Relaxed structures from a DFT study of the etch step (*O)3Sn(OH) + HF(g) + H2O(g) → (*O)3SnF + H2O(g) + H2O(g) (HF replacing OH, with H2O as the proton's relay; Sn in place of the reacting Si atom) on α-cristobalite SiO2(101) with 4.9 single silanols per nm²

They can include metastable forms, forms that only their symmetry keeps from distorting, and reference structures, such as a clean host or a free molecule. Many lattices were held, and may come from another functional. Learned potentials proposed many of the starting structures, and made any amorphous part.

A slab (1 F, 19 H, 65 O, 31 Si and 1 Sn atoms), relaxed in r2SCAN+rVV10 with the first 40 atoms held:
117
Lattice="12.8567 0 0 -2.0524 12.6918 0 0 0 25" pbc="T T F"
H 7.08 2.814 6
H 3.353 5.987 6
H -0.375 9.16 6
H 8.755 12.333 6
H 1.73 0.184 6.474
H 10.859 3.357 6.474
H 7.132 6.53 6.474
H 3.405 9.703 6.474
O 5.86 1.102 7.332
O 2.133 4.275 7.332
O 11.262 7.448 7.332
O 7.535 10.621 7.332
Si 6.589 2.542 7.355
Si 2.862 5.715 7.355
Si -0.866 8.888 7.355
Si 8.264 12.061 7.355
Si 2.254 0.295 7.843
O 9.267 0.518 7.774
Si 11.383 3.467 7.843
O 5.539 3.691 7.774
Si 7.656 6.64 7.843
O 1.812 6.864 7.774
Si 3.929 9.813 7.843
O 10.941 10.037 7.774
O 0 2.816 7.898
O 9.129 5.989 7.898
O 5.402 9.162 7.898
O 1.675 12.335 7.898
Si 5.232 0.017 8.345
O 2.383 1.84 8.29
Si 1.505 3.19 8.345
O 11.512 5.013 8.29
Si 10.634 6.363 8.345
O 7.785 8.186 8.29
Si 6.907 9.536 8.345
O 4.058 11.358 8.29
O 7.806 2.577 8.414
O 4.078 5.75 8.414
O 0.351 8.923 8.414
O 9.481 12.096 8.414
Si 1.643 8.063 8.846
Si 10.781 11.239 8.848
Si 9.106 1.72 8.854
O 10.409 2.673 8.866
Si 5.378 4.894 8.861
O 6.682 5.847 8.862
O 2.955 9.012 8.869
O -0.773 12.194 8.865
O 5.256 0.615 9.85
O 1.562 3.885 9.799
O 10.676 7.033 9.809
O 6.919 10.105 9.86
O 1.361 7.475 10.319
O 10.567 10.671 10.342
O 8.931 1.162 10.372
O 5.208 4.331 10.369
Si 4.46 0.409 11.241
O 0.195 2.179 11.184
Si 0.908 3.628 11.244
O 9.108 5.467 11.197
Si 9.991 6.822 11.244
O 1.686 11.654 11.226
O 5.627 8.306 11.333
Si 6.272 9.785 11.306
O 3.4 1.616 11.445
O -0.162 4.787 11.579
O 9.029 8.074 11.58
O 5.112 10.871 11.617
Si 9.536 1.489 11.85
Si 1.909 7.644 11.829
Si 5.675 4.446 11.921
O 3.372 6.973 11.897
Si -1.756 10.888 11.855
O 10.987 0.819 12.04
O 9.67 3.077 12.104
O 7.183 3.888 12.12
O -0.33 10.17 12.055
O 2.062 9.202 12.231
O -1.554 12.452 12.203
Si 12.537 1.146 12.323
Si 8.711 4.364 12.321
O 2.061 3.674 12.384
O 11.139 6.77 12.38
Si 4.857 7.35 12.409
Si 1.21 10.575 12.354
O 5.475 0.569 12.504
O 5.697 5.968 12.456
O 7.42 9.952 12.451
Si 3.306 2.679 12.677
Si -0.399 5.901 12.735
O 4.663 3.544 12.804
O 0.886 6.88 12.827
Si 8.805 9.155 12.759
O 10.012 10.217 12.846
Sn 5.047 12.311 12.889
O 8.562 0.852 12.972
O -0.109 1.819 13.79
O 8.946 5.019 13.796
O 4.69 8.06 13.843
O 1.455 11.252 13.8
O 2.911 1.891 14.05
H 0.803 1.778 14.125
H 9.856 4.97 14.129
O -0.771 5.172 14.143
H 3.298 1.015 14.187
H 8.77 7.444 14.221
O 8.642 8.402 14.198
H -0.368 4.314 14.32
H 5.413 8.423 14.436
H 1.91 10.654 14.458
H 3.318 8.977 14.746
F 5.008 11.578 14.663
H 7.231 9.003 15.234
O 2.774 9.547 15.324
H 6.173 10.138 15.319
O 6.315 9.199 15.503
H 3.41 9.956 15.92

A slab (1 F, 19 H, 65 O, 31 Si and 1 Sn atoms), relaxed in r2SCAN+rVV10 with the first 40 atoms held:
117
Lattice="12.8567 0 0 -2.0524 12.6918 0 0 0 25" pbc="T T F"
H 7.08 2.814 6
H 3.353 5.987 6
H -0.375 9.16 6
H 8.755 12.333 6
H 1.73 0.184 6.474
H 10.859 3.357 6.474
H 7.132 6.53 6.474
H 3.405 9.703 6.474
O 5.86 1.102 7.332
O 2.133 4.275 7.332
O 11.262 7.448 7.332
O 7.535 10.621 7.332
Si 6.589 2.542 7.355
Si 2.862 5.715 7.355
Si -0.866 8.888 7.355
Si 8.264 12.061 7.355
Si 2.254 0.295 7.843
O 9.267 0.518 7.774
Si 11.383 3.467 7.843
O 5.539 3.691 7.774
Si 7.656 6.64 7.843
O 1.812 6.864 7.774
Si 3.929 9.813 7.843
O 10.941 10.037 7.774
O 0 2.816 7.898
O 9.129 5.989 7.898
O 5.402 9.162 7.898
O 1.675 12.335 7.898
Si 5.232 0.017 8.345
O 2.383 1.84 8.29
Si 1.505 3.19 8.345
O 11.512 5.013 8.29
Si 10.634 6.363 8.345
O 7.785 8.186 8.29
Si 6.907 9.536 8.345
O 4.058 11.358 8.29
O 7.806 2.577 8.414
O 4.078 5.75 8.414
O 0.351 8.923 8.414
O 9.481 12.096 8.414
Si 10.775 11.239 8.849
Si 9.103 1.715 8.86
O 10.407 2.672 8.865
Si 5.379 4.892 8.851
O 6.681 5.847 8.866
Si 1.653 8.07 8.857
O 2.959 9.019 8.866
O -0.774 12.188 8.867
O 5.247 0.623 9.838
O 1.553 3.864 9.811
O 10.667 7.018 9.818
O 6.921 10.168 9.826
O 5.194 4.303 10.348
O 10.523 10.673 10.341
O 8.907 1.145 10.364
O 1.466 7.544 10.378
Si 4.458 0.398 11.223
O 0.169 2.166 11.214
O 9.136 5.414 11.218
O 5.558 8.396 11.207
Si 6.215 9.89 11.248
O 1.625 11.664 11.189
Si 0.9 3.609 11.258
Si 9.976 6.798 11.253
O 3.405 1.623 11.423
O -0.144 4.796 11.591
O 8.987 8.03 11.579
O 5.107 10.997 11.585
Si 9.471 1.409 11.866
Si 5.671 4.448 11.888
Si 1.916 7.743 11.924
Si 11.022 10.862 11.867
O 10.945 0.775 12.028
O -0.395 10.157 12.042
O 9.62 3 12.142
O 7.164 3.88 12.126
O 3.397 7.152 12.171
O -1.617 12.421 12.248
Si 12.48 1.125 12.334
Si 8.706 4.315 12.335
O 5.718 6 12.336
O 2.053 3.646 12.402
O 11.131 6.771 12.387
Si 4.969 7.424 12.365
O 2.001 9.301 12.373
O 7.37 9.969 12.393
Si 1.109 10.653 12.353
O 5.45 0.512 12.484
Si 3.319 2.664 12.667
Si -0.398 5.914 12.738
Si 8.703 9.125 12.738
O 4.652 3.58 12.804
O 0.865 6.921 12.843
O 9.957 10.142 12.852
O 8.525 0.739 12.978
Sn 4.965 12.235 13.112
O 1.19 11.486 13.749
O -0.187 1.811 13.803
O 8.924 4.96 13.817
O 5.248 8.149 13.816
H 3.142 0.873 13.99
O 3.034 1.839 14.048
O -0.751 5.178 14.15
H 6.17 8.099 14.121
O 8.338 8.363 14.136
H 0.704 1.748 14.177
H 9.832 4.925 14.151
H 4.937 9.873 14.163
H -0.387 4.296 14.288
H 8.772 7.521 14.315
O 4.829 10.796 14.494
H 1.702 11.202 14.528
H 5.962 1.484 14.648
O 6.453 0.707 14.957
H 3.773 10.962 15.27
H 5.815 0.17 15.48
F 2.935 11.326 15.788

A slab (1 F, 19 H, 65 O, 31 Si and 1 Sn atoms), relaxed in r2SCAN+rVV10 with the first 40 atoms held:
117
Lattice="12.8567 0 0 -2.0524 12.6918 0 0 0 25" pbc="T T F"
H 7.08 2.814 6
H 3.353 5.987 6
H -0.375 9.16 6
H 8.755 12.333 6
H 1.73 0.184 6.474
H 10.859 3.357 6.474
H 7.132 6.53 6.474
H 3.405 9.703 6.474
O 5.86 1.102 7.332
O 2.133 4.275 7.332
O 11.262 7.448 7.332
O 7.535 10.621 7.332
Si 6.589 2.542 7.355
Si 2.862 5.715 7.355
Si -0.866 8.888 7.355
Si 8.264 12.061 7.355
Si 2.254 0.295 7.843
O 9.267 0.518 7.774
Si 11.383 3.467 7.843
O 5.539 3.691 7.774
Si 7.656 6.64 7.843
O 1.812 6.864 7.774
Si 3.929 9.813 7.843
O 10.941 10.037 7.774
O 0 2.816 7.898
O 9.129 5.989 7.898
O 5.402 9.162 7.898
O 1.675 12.335 7.898
Si 5.232 0.017 8.345
O 2.383 1.84 8.29
Si 1.505 3.19 8.345
O 11.512 5.013 8.29
Si 10.634 6.363 8.345
O 7.785 8.186 8.29
Si 6.907 9.536 8.345
O 4.058 11.358 8.29
O 7.806 2.577 8.414
O 4.078 5.75 8.414
O 0.351 8.923 8.414
O 9.481 12.096 8.414
Si 1.651 8.066 8.848
Si 9.104 1.715 8.856
O 10.406 2.674 8.865
Si 5.38 4.893 8.851
O 6.681 5.849 8.864
O 2.955 9.019 8.868
Si 10.778 11.239 8.851
O -0.774 12.192 8.865
O 5.23 0.618 9.847
O 1.544 3.88 9.802
O 10.657 7.019 9.82
O 6.923 10.174 9.825
O 1.45 7.482 10.343
O 10.563 10.667 10.346
O 8.916 1.131 10.355
O 5.209 4.315 10.352
Si 4.439 0.444 11.244
O 0.155 2.192 11.207
Si 0.876 3.639 11.243
O 9.129 5.432 11.24
O 5.535 8.428 11.202
Si 6.211 9.914 11.248
O 1.599 11.712 11.239
Si 9.968 6.816 11.258
O 3.408 1.689 11.428
O -0.18 4.821 11.563
O 8.985 8.054 11.582
O 5.115 11.035 11.58
Si 9.477 1.404 11.854
Si 5.677 4.479 11.893
Si 1.921 7.703 11.874
Si 11.044 10.881 11.877
O 10.953 0.783 12.043
O 9.611 2.997 12.119
O 7.161 3.89 12.149
O 3.397 7.097 12.119
O -0.378 10.183 12.119
O 2.038 9.274 12.239
O -1.602 12.445 12.229
Si 12.491 1.144 12.333
Si 8.707 4.315 12.342
O 5.755 6.038 12.32
Si 4.953 7.435 12.342
O 2.024 3.707 12.386
O 11.123 6.798 12.394
O 7.36 9.983 12.4
Si 1.154 10.624 12.361
O 5.419 0.567 12.519
Si 3.297 2.74 12.665
Si -0.408 5.93 12.725
Si 8.705 9.154 12.74
O 4.626 3.654 12.805
O 0.867 6.923 12.826
O 9.954 10.176 12.847
O 8.526 0.728 12.962
Sn 4.916 12.258 13.111
O -0.156 1.821 13.802
O 8.952 4.915 13.839
O 5.156 8.174 13.799
O 1.364 11.268 13.844
O 2.917 1.958 14.046
H 0.757 1.781 14.133
H 9.877 4.929 14.127
O -0.758 5.186 14.134
H 6.067 8.165 14.135
O 8.349 8.414 14.149
H 4.595 9.895 14.094
H 3.372 1.122 14.211
H -0.362 4.32 14.285
H 2.168 10.981 14.298
H 8.825 7.606 14.372
O 4.37 10.806 14.39
O 6.819 0.721 14.997
H 7.536 1.368 15.001
H 6.871 0.167 15.822
H 4.599 11.055 15.801
F 4.753 11.503 16.677

A slab (1 F, 19 H, 65 O, 31 Si and 1 Sn atoms), relaxed in r2SCAN+rVV10 with the first 40 atoms held:
117
Lattice="12.8567 0 0 -2.0524 12.6918 0 0 0 25" pbc="T T F"
H 7.08 2.814 6
H 3.353 5.987 6
H -0.375 9.16 6
H 8.755 12.333 6
H 1.73 0.184 6.474
H 10.859 3.357 6.474
H 7.132 6.53 6.474
H 3.405 9.703 6.474
O 5.86 1.102 7.332
O 2.133 4.275 7.332
O 11.262 7.448 7.332
O 7.535 10.621 7.332
Si 6.589 2.542 7.355
Si 2.862 5.715 7.355
Si -0.866 8.888 7.355
Si 8.264 12.061 7.355
Si 2.254 0.295 7.843
O 9.267 0.518 7.774
Si 11.383 3.467 7.843
O 5.539 3.691 7.774
Si 7.656 6.64 7.843
O 1.812 6.864 7.774
Si 3.929 9.813 7.843
O 10.941 10.037 7.774
O 0 2.816 7.898
O 9.129 5.989 7.898
O 5.402 9.162 7.898
O 1.675 12.335 7.898
Si 5.232 0.017 8.345
O 2.383 1.84 8.29
Si 1.505 3.19 8.345
O 11.512 5.013 8.29
Si 10.634 6.363 8.345
O 7.785 8.186 8.29
Si 6.907 9.536 8.345
O 4.058 11.358 8.29
O 7.806 2.577 8.414
O 4.078 5.75 8.414
O 0.351 8.923 8.414
O 9.481 12.096 8.414
Si 5.382 4.894 8.847
Si 10.774 11.239 8.848
Si 9.103 1.714 8.856
O 10.407 2.672 8.865
O 6.681 5.85 8.865
Si 1.653 8.067 8.854
O 2.955 9.02 8.866
O -0.774 12.188 8.867
O 5.242 0.617 9.846
O 1.552 3.847 9.821
O 10.669 7.023 9.816
O 6.913 10.18 9.821
O 5.216 4.305 10.344
O 10.517 10.678 10.341
O 8.905 1.132 10.353
O 1.471 7.498 10.358
Si 4.461 0.408 11.243
O 0.158 2.143 11.218
O 9.16 5.41 11.221
O 5.547 8.424 11.206
O 1.61 11.685 11.209
Si 0.89 3.585 11.263
Si 9.987 6.801 11.254
Si 6.213 9.914 11.251
O 3.425 1.651 11.445
O -0.152 4.773 11.596
O 8.991 8.023 11.587
O 5.113 11.025 11.6
Si 9.475 1.392 11.851
Si 5.708 4.476 11.875
Si 1.936 7.709 11.897
Si 11.035 10.843 11.862
O 10.942 0.733 12.012
O -0.386 10.128 12.009
O 9.647 2.984 12.113
O 7.189 3.88 12.129
O 3.417 7.115 12.147
Si 12.472 1.093 12.331
Si 8.738 4.3 12.327
O 5.775 6.03 12.303
O 2.021 9.273 12.297
Si 1.123 10.614 12.334
O -1.6 12.4 12.266
O 2.028 3.61 12.424
O 11.148 6.775 12.383
Si 4.981 7.433 12.356
O 7.382 9.979 12.382
O 5.431 0.511 12.523
Si 3.352 2.71 12.673
Si -0.388 5.907 12.733
Si 8.705 9.128 12.738
O 4.664 3.645 12.794
O 0.89 6.894 12.83
O 9.972 10.129 12.853
O 8.515 0.756 12.969
Sn 4.944 12.24 13.147
O -0.224 1.778 13.806
O 8.969 4.908 13.823
O 5.235 8.141 13.816
O 1.284 11.257 13.817
H 1.003 12.172 13.932
O 3.111 1.919 14.09
H 9.892 4.923 14.12
O -0.755 5.184 14.149
H 6.158 8.114 14.119
O 8.329 8.384 14.142
H 0.633 1.667 14.234
H 4.899 9.916 14.234
H -0.365 4.315 14.307
H 8.794 7.569 14.359
O 4.879 10.845 14.547
H 3.916 1.724 14.583
H 7.35 1.522 14.93
O 6.678 0.827 14.966
H 6.804 0.314 15.814
H 4.888 11.204 15.941
F 4.887 11.751 16.776

A slab (1 F, 19 H, 65 O, 31 Si and 1 Sn atoms), relaxed in r2SCAN+rVV10 with the first 40 atoms held:
117
Lattice="12.8567 0 0 -2.0524 12.6918 0 0 0 25" pbc="T T F"
H 7.08 2.814 6
H 3.353 5.987 6
H -0.375 9.16 6
H 8.755 12.333 6
H 1.73 0.184 6.474
H 10.859 3.357 6.474
H 7.132 6.53 6.474
H 3.405 9.703 6.474
O 5.86 1.102 7.332
O 2.133 4.275 7.332
O 11.262 7.448 7.332
O 7.535 10.621 7.332
Si 6.589 2.542 7.355
Si 2.862 5.715 7.355
Si -0.866 8.888 7.355
Si 8.264 12.061 7.355
Si 2.254 0.295 7.843
O 9.267 0.518 7.774
Si 11.383 3.467 7.843
O 5.539 3.691 7.774
Si 7.656 6.64 7.843
O 1.812 6.864 7.774
Si 3.929 9.813 7.843
O 10.941 10.037 7.774
O 0 2.816 7.898
O 9.129 5.989 7.898
O 5.402 9.162 7.898
O 1.675 12.335 7.898
Si 5.232 0.017 8.345
O 2.383 1.84 8.29
Si 1.505 3.19 8.345
O 11.512 5.013 8.29
Si 10.634 6.363 8.345
O 7.785 8.186 8.29
Si 6.907 9.536 8.345
O 4.058 11.358 8.29
O 7.806 2.577 8.414
O 4.078 5.75 8.414
O 0.351 8.923 8.414
O 9.481 12.096 8.414
Si 1.643 8.065 8.846
Si 10.774 11.24 8.844
Si 9.109 1.721 8.853
O 10.409 2.678 8.863
Si 5.378 4.894 8.861
O 6.682 5.846 8.864
O 2.958 9.008 8.871
O -0.77 12.184 8.868
O 1.558 3.862 9.807
O 10.701 7.023 9.811
O 5.28 0.575 9.872
O 6.933 10.112 9.859
O 1.353 7.502 10.331
O 10.497 10.678 10.331
O 8.94 1.152 10.353
O 5.192 4.35 10.376
O 0.19 2.113 11.179
Si 0.907 3.562 11.245
O 9.156 5.394 11.162
Si 10.015 6.761 11.236
O 5.64 8.275 11.25
O 1.728 11.578 11.212
Si 4.535 0.324 11.287
Si 6.293 9.762 11.298
O 3.464 1.528 11.498
O -0.165 4.717 11.593
O 9.028 7.99 11.574
O 5.165 10.839 11.692
Si 1.885 7.636 11.848
Si 11.043 10.854 11.839
Si 9.476 1.433 11.861
Si 5.661 4.443 11.928
O 3.366 7.006 11.902
O -0.38 10.127 11.939
O 10.943 0.784 12.067
O 7.172 3.906 12.112
O 9.637 3.023 12.151
O -1.607 12.402 12.248
Si 12.493 1.11 12.332
Si 8.713 4.333 12.311
O 2.003 9.184 12.324
Si 1.125 10.55 12.315
O 2.073 3.603 12.368
O 11.156 6.716 12.38
Si 4.87 7.36 12.35
O 5.666 5.965 12.486
O 7.429 9.846 12.465
O 5.498 0.4 12.593
Si 3.325 2.623 12.689
Si -0.393 5.834 12.743
O 4.662 3.524 12.81
O 0.89 6.818 12.83
Si 8.812 9.056 12.763
O 10.008 10.13 12.848
O 8.457 0.799 12.91
Sn 5.049 12.131 13.137
O -0.135 1.82 13.784
O 8.938 5.048 13.767
O 4.741 8.18 13.753
O 1.13 11.264 13.782
H 3.966 9.62 13.881
H 3.175 0.93 14.135
H 0.779 1.788 14.112
O 2.922 1.862 14.077
H 9.833 4.963 14.129
O -0.752 5.105 14.154
H 8.775 7.31 14.175
O 8.672 8.273 14.192
O 3.775 10.559 14.203
H -0.436 4.2 14.27
H 1.947 11.068 14.263
H 5.488 8.448 14.363
F 5.689 11.931 14.979
H 4.175 10.598 15.087
H 7.312 8.881 15.227
H 6.469 10.165 15.418
O 6.421 9.198 15.475

A slab (1 F, 15 H, 63 O, 31 Si and 1 Sn atoms), relaxed in r2SCAN+rVV10 with the first 40 atoms held:
111
Lattice="12.8567 0 0 -2.0524 12.6918 0 0 0 25" pbc="T T F"
H 7.08 2.814 6
H 3.353 5.987 6
H -0.375 9.16 6
H 8.755 12.333 6
H 1.73 0.184 6.474
H 10.859 3.357 6.474
H 7.132 6.53 6.474
H 3.405 9.703 6.474
O 5.86 1.102 7.332
O 2.133 4.275 7.332
O 11.262 7.448 7.332
O 7.535 10.621 7.332
Si 6.589 2.542 7.355
Si 2.862 5.715 7.355
Si -0.866 8.888 7.355
Si 8.264 12.061 7.355
Si 2.254 0.295 7.843
O 9.267 0.518 7.774
Si 11.383 3.467 7.843
O 5.539 3.691 7.774
Si 7.656 6.64 7.843
O 1.812 6.864 7.774
Si 3.929 9.813 7.843
O 10.941 10.037 7.774
O 0 2.816 7.898
O 9.129 5.989 7.898
O 5.402 9.162 7.898
O 1.675 12.335 7.898
Si 5.232 0.017 8.345
O 2.383 1.84 8.29
Si 1.505 3.19 8.345
O 11.512 5.013 8.29
Si 10.634 6.363 8.345
O 7.785 8.186 8.29
Si 6.907 9.536 8.345
O 4.058 11.358 8.29
O 7.806 2.577 8.414
O 4.078 5.75 8.414
O 0.351 8.923 8.414
O 9.481 12.096 8.414
Si 10.778 11.238 8.85
Si 9.106 1.718 8.856
O 10.409 2.673 8.865
Si 5.379 4.892 8.854
O 6.68 5.847 8.863
Si 1.65 8.065 8.851
O 2.954 9.02 8.868
O -0.773 12.19 8.865
O 1.551 3.882 9.8
O 10.665 7.032 9.812
O 6.916 10.152 9.836
O 5.239 0.612 9.851
O 5.203 4.3 10.347
O 1.439 7.491 10.345
O 10.551 10.669 10.344
O 8.928 1.154 10.368
Si 4.445 0.445 11.247
O 0.178 2.187 11.204
Si 0.889 3.639 11.244
O 9.103 5.469 11.212
Si 9.97 6.834 11.249
O 5.593 8.349 11.236
Si 6.234 9.834 11.263
O 1.63 11.704 11.258
O 3.399 1.668 11.438
O -0.174 4.811 11.565
O 9.005 8.084 11.577
O 5.074 10.917 11.576
Si 9.513 1.476 11.854
Si 5.687 4.448 11.888
Si 1.927 7.685 11.877
Si 11.047 10.881 11.869
O 10.967 0.814 12.057
O 9.665 3.067 12.095
O 7.181 3.865 12.104
O 3.4 7.068 12.077
O -0.377 10.165 12.079
O -1.589 12.443 12.218
Si 12.515 1.148 12.338
Si 8.707 4.35 12.32
O 5.751 5.989 12.345
O 2.023 9.253 12.273
O 2.041 3.707 12.384
O 11.126 6.792 12.383
Si 4.951 7.39 12.387
O 7.376 9.992 12.409
Si 1.152 10.608 12.352
O 5.454 0.589 12.507
Si 3.301 2.729 12.671
Si -0.41 5.92 12.726
O 4.651 3.604 12.801
O 0.871 6.906 12.829
Si 8.725 9.159 12.759
O 9.964 10.196 12.858
Sn 5.011 12.3 12.921
O 8.53 0.844 12.968
O -0.117 1.821 13.804
O 8.927 4.98 13.806
O 5.064 8.1 13.836
O 1.37 11.336 13.798
O 2.913 1.945 14.049
H 0.798 1.786 14.128
H 9.835 4.938 14.143
O -0.768 5.183 14.134
H 3.365 1.108 14.216
H 5.943 8.25 14.207
O 8.407 8.406 14.162
H -0.372 4.318 14.297
H 8.762 7.52 14.296
H 1.493 10.775 14.569
F 4.82 11.588 14.671

A slab (1 F, 15 H, 63 O, 31 Si and 1 Sn atoms), relaxed in r2SCAN+rVV10 with the first 40 atoms held:
111
Lattice="12.8567 0 0 -2.0524 12.6918 0 0 0 25" pbc="T T F"
H 7.08 2.814 6
H 3.353 5.987 6
H -0.375 9.16 6
H 8.755 12.333 6
H 1.73 0.184 6.474
H 10.859 3.357 6.474
H 7.132 6.53 6.474
H 3.405 9.703 6.474
O 5.86 1.102 7.332
O 2.133 4.275 7.332
O 11.262 7.448 7.332
O 7.535 10.621 7.332
Si 6.589 2.542 7.355
Si 2.862 5.715 7.355
Si -0.866 8.888 7.355
Si 8.264 12.061 7.355
Si 2.254 0.295 7.843
O 9.267 0.518 7.774
Si 11.383 3.467 7.843
O 5.539 3.691 7.774
Si 7.656 6.64 7.843
O 1.812 6.864 7.774
Si 3.929 9.813 7.843
O 10.941 10.037 7.774
O 0 2.816 7.898
O 9.129 5.989 7.898
O 5.402 9.162 7.898
O 1.675 12.335 7.898
Si 5.232 0.017 8.345
O 2.383 1.84 8.29
Si 1.505 3.19 8.345
O 11.512 5.013 8.29
Si 10.634 6.363 8.345
O 7.785 8.186 8.29
Si 6.907 9.536 8.345
O 4.058 11.358 8.29
O 7.806 2.577 8.414
O 4.078 5.75 8.414
O 0.351 8.923 8.414
O 9.481 12.096 8.414
Si 1.65 8.066 8.85
Si 10.778 11.239 8.846
Si 9.105 1.717 8.856
O 10.408 2.671 8.865
Si 5.378 4.892 8.855
O 6.681 5.846 8.864
O 2.955 9.02 8.868
O -0.771 12.19 8.865
O 1.561 3.888 9.797
O 10.636 7.025 9.819
O 6.944 10.142 9.835
O 5.247 0.611 9.853
O 1.434 7.502 10.348
O 10.555 10.668 10.337
O 8.928 1.139 10.366
O 5.185 4.31 10.35
O 0.187 2.192 11.188
Si 0.899 3.642 11.239
O 5.605 8.328 11.229
Si 4.466 0.429 11.254
O 9.11 5.481 11.277
Si 9.974 6.848 11.28
Si 6.262 9.808 11.253
O 1.673 11.678 11.262
O 3.408 1.637 11.457
O 5.08 10.879 11.536
O -0.161 4.811 11.566
O 9.018 8.102 11.626
Si 9.531 1.468 11.845
Si 5.687 4.43 11.889
Si 1.934 7.678 11.877
Si 11.066 10.892 11.854
O 10.986 0.804 12.035
O 9.667 3.056 12.077
O 7.177 3.835 12.061
O 3.413 7.064 12.051
O -0.363 10.157 12.052
O -1.551 12.455 12.188
Si 12.532 1.147 12.319
Si 8.694 4.327 12.34
O 2.038 9.242 12.303
O 2.054 3.696 12.377
O 5.746 5.966 12.379
O 11.16 6.803 12.379
Si 4.964 7.37 12.38
O 7.377 9.975 12.418
Si 1.159 10.598 12.352
O 5.484 0.569 12.512
Si 3.304 2.712 12.678
Si -0.395 5.915 12.734
O 4.659 3.578 12.804
O 0.896 6.893 12.836
Si 8.757 9.193 12.804
O 9.983 10.244 12.856
Sn 5.051 12.274 12.864
O 8.561 0.819 12.971
O -0.112 1.818 13.787
O 5.215 8.017 13.85
O 1.346 11.341 13.796
O 8.818 4.862 13.86
H 0.802 1.792 14.117
O 2.907 1.937 14.059
O -0.736 5.176 14.14
H 4.902 8.903 14.061
H 3.334 1.085 14.215
H 9.701 5.062 14.197
H -0.415 4.275 14.263
O 8.635 8.532 14.269
H 7.829 8.045 14.47
F 4.861 11.315 14.508
H 1.266 10.801 14.587

A slab (1 F, 15 H, 63 O, 31 Si and 1 Sn atoms), relaxed in r2SCAN+rVV10 with the first 40 atoms held:
111
Lattice="12.8567 0 0 -2.0524 12.6918 0 0 0 25" pbc="T T F"
H 7.08 2.814 6
H 3.353 5.987 6
H -0.375 9.16 6
H 8.755 12.333 6
H 1.73 0.184 6.474
H 10.859 3.357 6.474
H 7.132 6.53 6.474
H 3.405 9.703 6.474
O 5.86 1.102 7.332
O 2.133 4.275 7.332
O 11.262 7.448 7.332
O 7.535 10.621 7.332
Si 6.589 2.542 7.355
Si 2.862 5.715 7.355
Si -0.866 8.888 7.355
Si 8.264 12.061 7.355
Si 2.254 0.295 7.843
O 9.267 0.518 7.774
Si 11.383 3.467 7.843
O 5.539 3.691 7.774
Si 7.656 6.64 7.843
O 1.812 6.864 7.774
Si 3.929 9.813 7.843
O 10.941 10.037 7.774
O 0 2.816 7.898
O 9.129 5.989 7.898
O 5.402 9.162 7.898
O 1.675 12.335 7.898
Si 5.232 0.017 8.345
O 2.383 1.84 8.29
Si 1.505 3.19 8.345
O 11.512 5.013 8.29
Si 10.634 6.363 8.345
O 7.785 8.186 8.29
Si 6.907 9.536 8.345
O 4.058 11.358 8.29
O 7.806 2.577 8.414
O 4.078 5.75 8.414
O 0.351 8.923 8.414
O 9.481 12.096 8.414
Si 10.778 11.239 8.846
Si 9.105 1.717 8.856
O 10.409 2.672 8.865
Si 5.378 4.892 8.855
O 6.681 5.846 8.864
Si 1.649 8.066 8.851
O 2.955 9.02 8.868
O -0.771 12.19 8.865
O 1.561 3.887 9.797
O 10.636 7.025 9.819
O 6.945 10.142 9.835
O 5.247 0.609 9.854
O 1.433 7.505 10.35
O 10.553 10.666 10.335
O 8.928 1.14 10.366
O 5.185 4.31 10.35
O 0.182 2.194 11.187
Si 0.898 3.642 11.24
O 5.606 8.326 11.227
Si 4.464 0.428 11.254
O 9.111 5.481 11.278
Si 9.975 6.848 11.28
Si 6.261 9.806 11.253
O 1.67 11.677 11.262
O 3.408 1.637 11.456
O 5.078 10.876 11.534
O -0.16 4.813 11.566
O 9.019 8.103 11.625
Si 9.528 1.467 11.847
Si 5.686 4.43 11.889
Si 1.934 7.68 11.878
Si 11.063 10.891 11.852
O 10.983 0.804 12.039
O 9.665 3.055 12.08
O 7.177 3.835 12.061
O 3.412 7.065 12.05
O -0.368 10.154 12.053
O -1.553 12.455 12.182
Si 12.53 1.147 12.317
Si 8.693 4.328 12.341
O 2.036 9.243 12.306
O 2.052 3.693 12.378
O 5.744 5.965 12.38
O 11.161 6.804 12.379
Si 4.964 7.37 12.379
O 7.374 9.973 12.419
Si 1.154 10.597 12.351
O 5.481 0.563 12.513
Si 3.303 2.71 12.677
Si -0.395 5.916 12.735
O 4.658 3.577 12.803
O 0.896 6.894 12.839
Si 8.756 9.194 12.803
O 9.98 10.248 12.857
Sn 5.049 12.269 12.865
O 8.556 0.817 12.971
O -0.108 1.813 13.787
O 5.216 8.019 13.848
O 1.333 11.346 13.794
O 8.816 4.864 13.861
H 0.807 1.791 14.112
O 2.908 1.934 14.057
O -0.737 5.177 14.141
H 4.911 8.908 14.058
H 3.334 1.081 14.211
H 9.699 5.065 14.198
H -0.416 4.276 14.265
O 8.637 8.531 14.268
H 7.832 8.044 14.472
F 4.863 11.305 14.506
H 1.19 10.823 14.587
